Relaxed point defects in SrLaCuTe3 (Pnma)

Each is one defect in a periodic cell, named by the atoms that it adds and removes. Nearby atoms may have rearranged, and its site needn't be the most stable one. Unless it was free, the lattice is the bulk crystal's, which may come from another functional.

One Te vacancy (Cu12La12Sr12Te35), relaxed in r2SCAN:
71
Lattice="11.9628 0 0 23.9255 13.3594 0 23.9255 0 14.5628" pbc="T T T"
Sr 14.486 3.354 0.021
Sr 14.523 7.793 0.006
Sr 26.448 12.231 0.021
Te 16.682 5.52 1.415
Te 28.645 10.065 1.415
Te 12.745 1.113 1.72
Te 24.546 5.575 1.669
Te 24.546 10.01 1.669
Te 20.746 3.321 2.492
Te 20.761 7.793 2.5
Te 32.708 12.264 2.492
Cu 15.442 1.113 2.828
Cu 26.726 5.553 3.221
Cu 26.726 10.032 3.221
La 17.644 3.256 3.425
La 29.652 7.793 3.421
La 29.607 12.33 3.425
La 23.676 3.338 3.825
La 23.669 7.793 3.837
La 35.638 12.247 3.825
Cu 8.771 1.113 4.045
Cu 20.733 5.56 4.038
Cu 32.696 10.026 4.038
Te 26.749 7.793 4.74
Te 14.775 3.352 4.754
Te 38.701 12.233 4.754
Te 18.589 1.113 5.632
Te 30.51 5.529 5.555
Te 30.51 10.056 5.555
Te 22.653 1.113 5.845
Te 22.636 5.564 5.846
Te 34.598 10.021 5.846
Sr 15.399 1.113 7.236
Sr 27.369 5.56 7.237
Sr 39.332 10.026 7.237
Sr 20.497 3.341 7.28
Sr 32.419 7.793 7.261
Sr 44.422 12.244 7.28
Te 25.237 3.328 8.732
Te 37.18 7.793 8.695
Te 37.199 12.257 8.732
Te 29.287 7.793 8.946
Te 29.281 3.334 8.958
Te 41.244 12.252 8.958
Te 21.151 1.113 9.797
Te 33.081 5.564 9.789
Te 45.044 10.021 9.789
Cu 27.137 3.335 10.549
Cu 39.083 7.793 10.504
Cu 51.063 12.25 10.549
La 36.161 5.572 10.719
La 36.161 10.013 10.719
La 24.226 1.113 10.756
La 30.195 1.113 11.103
La 30.17 5.563 11.11
La 42.133 10.023 11.11
Cu 33.106 3.334 11.34
Cu 33.101 7.793 11.331
Cu 45.068 12.251 11.34
Te 27.143 1.113 12.14
Te 39.064 5.573 12.062
Te 39.064 10.012 12.062
Te 35.284 3.354 12.889
Te 35.269 7.793 12.883
Te 47.246 12.231 12.889
Te 31.191 3.33 13.147
Te 43.149 7.793 13.129
Te 55.116 12.255 13.147
Sr 33.435 1.113 14.56
Sr 45.305 5.568 14.561
Sr 45.305 10.017 14.561
